Relaxed structures: Imm2 Cu2GeTe3(101) on C2/c SrSiO3(10-1)

2 cells of Cu2GeTe3(101) on 1 of SrSiO3(10-1), with [11-1] along [010]; the film is strained by +3.9% and −2.1% in the plane and −0.5% along its normal. The learned potential PET-MAD placed the film on the substrate, for up to three pairs of terminations. DFT then relaxed up to 6 Å on each side of the interface, with the rest of the substrate held and the rest of the film rigid, and the same atoms of each slab alone.

The interface (16 Cu, 8 Ge, 72 O, 24 Si, 24 Sr and 24 Te atoms), relaxed in r2SCAN+rVV10:
168
Lattice="7.1194 0 0 0 13.0894 0 0 0 46.08" pbc="T T F"
O 2.652 4.014 6.992
O 0.899 10.55 6.991
Sr 1.597 2.084 7.981
Sr 1.968 8.631 7.981
Si 3.199 4.836 8.207
Si 0.361 11.38 8.206
O 4.858 4.779 8.43
O 5.822 11.328 8.435
O 2.848 6.376 8.541
O 0.72 12.918 8.535
O 6.605 2.725 8.674
O 4.081 9.27 8.667
Si 5.866 3.917 9.415
Si 4.815 10.461 9.415
Sr 5.453 0.608 9.554
O 2.6 3.989 9.566
Sr 5.224 7.15 9.553
O 0.963 10.532 9.563
O 2.925 1.468 10.164
O 0.639 8.012 10.161
O 6.627 5.027 10.283
O 4.05 11.567 10.284
O 4.903 3.101 10.524
O 5.778 9.644 10.521
Si 3.258 2.953 10.678
Si 0.304 9.496 10.676
Sr 1.66 5.887 10.984
Sr 1.899 12.432 10.983
O 6.477 0.153 11.642
O 4.201 6.697 11.643
O 2.894 3.55 12.106
O 0.666 10.095 12.104
Sr 5.401 4.478 12.693
Sr 5.278 11.023 12.693
Si 6.816 0.875 13.018
Si 3.863 7.42 13.018
O 1.352 0.754 13.203
O 2.208 7.298 13.203
O 6.443 2.378 13.397
O 0.46 5.364 13.358
O 4.236 8.922 13.397
O 3.1 11.909 13.358
Sr 1.78 3.199 14.237
Si 1.192 6.471 14.237
O 4.501 6.471 14.237
Sr 1.78 9.743 14.237
Si 2.368 13.016 14.237
O 6.178 13.016 14.237
O 3.1 1.034 15.116
O 4.236 4.02 15.077
O 0.46 7.578 15.116
O 6.443 10.565 15.077
O 2.208 5.644 15.271
O 1.352 12.189 15.271
Si 3.863 5.522 15.456
Si 6.816 12.067 15.456
Sr 5.278 1.92 15.781
Sr 5.401 8.464 15.781
O 0.657 2.791 16.396
O 2.903 9.335 16.396
O 4.216 6.254 16.829
O 6.463 12.799 16.829
Sr 1.841 0.581 17.444
Sr 1.718 7.125 17.444
Si 0.303 3.523 17.769
Si 3.256 10.068 17.769
O 5.767 3.401 17.954
O 4.912 9.946 17.954
O 4.02 1.466 18.11
O 0.676 5.025 18.148
O 6.659 8.011 18.11
O 2.884 11.57 18.148
O 0.942 2.574 18.988
Si 4.751 2.574 18.988
Sr 5.34 5.846 18.988
O 2.618 9.118 18.988
Si 5.928 9.118 18.988
Sr 5.34 12.391 18.988
O 0.676 0.122 19.828
O 2.884 6.667 19.828
O 4.02 3.681 19.867
O 6.659 10.226 19.867
O 5.767 1.747 20.022
O 4.912 8.291 20.022
Si 0.303 1.625 20.207
Si 3.256 8.169 20.207
Sr 1.841 4.574 20.54
Sr 1.719 11.12 20.536
O 6.436 5.492 21.139
O 4.227 12.037 21.115
O 0.657 2.347 21.585
O 2.906 8.889 21.588
Sr 5.239 3.171 22.213
Sr 5.444 9.712 22.212
Si 3.867 12.664 22.532
Si 6.808 6.124 22.552
O 1.336 5.973 22.706
O 2.22 12.519 22.697
O 3.085 4.049 22.893
O 0.468 10.601 22.886
O 4.211 1.058 23.036
O 6.473 7.61 23.056
Sr 1.722 1.893 23.693
O 6.155 5.11 23.697
Sr 1.849 8.437 23.7
O 4.517 11.632 23.658
Si 2.346 5.161 23.775
Si 1.217 11.704 23.77
O 3.099 6.343 24.518
O 0.486 12.886 24.533
O 6.457 2.666 24.564
O 4.246 9.22 24.614
O 2.223 10.822 24.746
O 1.334 4.298 24.762
Si 6.81 4.182 24.931
Si 3.867 10.743 24.925
Sr 5.522 0.508 25.292
Sr 5.168 7.058 25.313
O 6.281 4.923 26.234
O 4.367 11.566 26.184
Ge 3.692 2.255 27.537
Ge 0.277 8.801 27.575
Cu 0.107 4.427 27.894
Cu 3.882 10.967 27.991
Cu 0.162 0.027 28.586
Te 2.516 4.381 28.635
Cu 3.79 6.545 28.617
Te 2.72 8.821 28.633
Te 6.135 2.242 28.675
Te 2.667 0.02 28.768
Te 6.262 10.848 28.848
Te 6.295 6.628 28.894
Cu 6.314 2.211 31.236
Cu 2.73 4.428 31.185
Cu 2.751 8.748 31.192
Ge 2.812 0.165 31.395
Cu 6.33 10.945 31.37
Ge 6.379 6.729 31.502
Te 5.143 4.383 32.081
Te 1.632 10.912 32.108
Te 5.304 0.056 32.181
Te 1.56 2.345 32.183
Te 1.763 6.599 32.181
Te 5.081 8.889 32.226
Cu 5.263 0.086 34.709
Cu 1.67 2.27 34.729
Cu 1.703 6.63 34.709
Cu 5.229 8.815 34.729
Ge 5.326 4.56 34.783
Ge 1.767 11.105 34.783
Te 4.11 2.259 35.515
Te 0.55 8.804 35.515
Te 0.525 0.173 35.626
Te 0.675 4.473 35.593
Te 4.085 6.718 35.626
Te 4.234 11.017 35.593
Cu 0.668 0.128 38.183
Ge 4.249 2.355 38.239
Cu 0.665 4.53 38.161
Cu 4.228 6.672 38.183
Ge 0.69 8.899 38.239
Cu 4.225 11.075 38.161
Te 3.08 0.145 39.033
Te 6.725 2.329 39.011
Te 6.64 6.69 39.033
Te 3.165 8.874 39.011
Te 3.057 4.532 39.062
Te 6.617 11.076 39.062

The strained slab of Imm2 Cu2GeTe3(101) alone (16 Cu, 8 Ge and 24 Te atoms), relaxed in r2SCAN+rVV10:
48
Lattice="7.1194 0 0 0 13.0894 0 0 0 25.6" pbc="T T F"
Ge 3.811 2.18 7.014
Ge 0.252 8.725 7.014
Cu 0.221 4.334 8.103
Cu 3.756 6.519 8.108
Cu 3.781 10.879 8.103
Cu 0.196 13.064 8.107
Te 2.68 0.022 8.326
Te 6.158 2.163 8.283
Te 2.687 4.284 8.269
Te 6.239 6.567 8.326
Te 2.598 8.708 8.283
Te 6.247 10.829 8.269
Cu 6.294 2.186 10.831
Cu 2.734 4.386 10.817
Cu 2.734 8.731 10.831
Cu 6.294 10.931 10.816
Ge 2.807 0.131 10.965
Ge 6.367 6.676 10.965
Te 5.143 4.343 11.666
Te 1.583 10.888 11.666
Te 5.296 0.011 11.75
Te 1.545 2.301 11.764
Te 1.737 6.556 11.75
Te 5.105 8.846 11.764
Cu 5.232 0.033 14.275
Cu 1.639 2.218 14.294
Ge 5.296 4.507 14.348
Cu 1.672 6.578 14.275
Cu 5.199 8.762 14.294
Ge 1.736 11.052 14.348
Te 4.079 2.207 15.081
Te 0.519 8.751 15.081
Te 0.494 0.12 15.191
Te 0.644 4.42 15.158
Te 4.054 6.665 15.191
Te 4.204 10.965 15.158
Cu 0.637 0.075 17.748
Cu 0.634 4.478 17.727
Cu 4.197 6.62 17.748
Cu 4.194 11.022 17.727
Ge 4.218 2.302 17.804
Ge 0.659 8.847 17.804
Te 3.05 0.092 18.598
Te 6.694 2.276 18.576
Te 3.027 4.479 18.627
Te 6.609 6.637 18.598
Te 3.134 8.821 18.576
Te 6.586 11.024 18.627
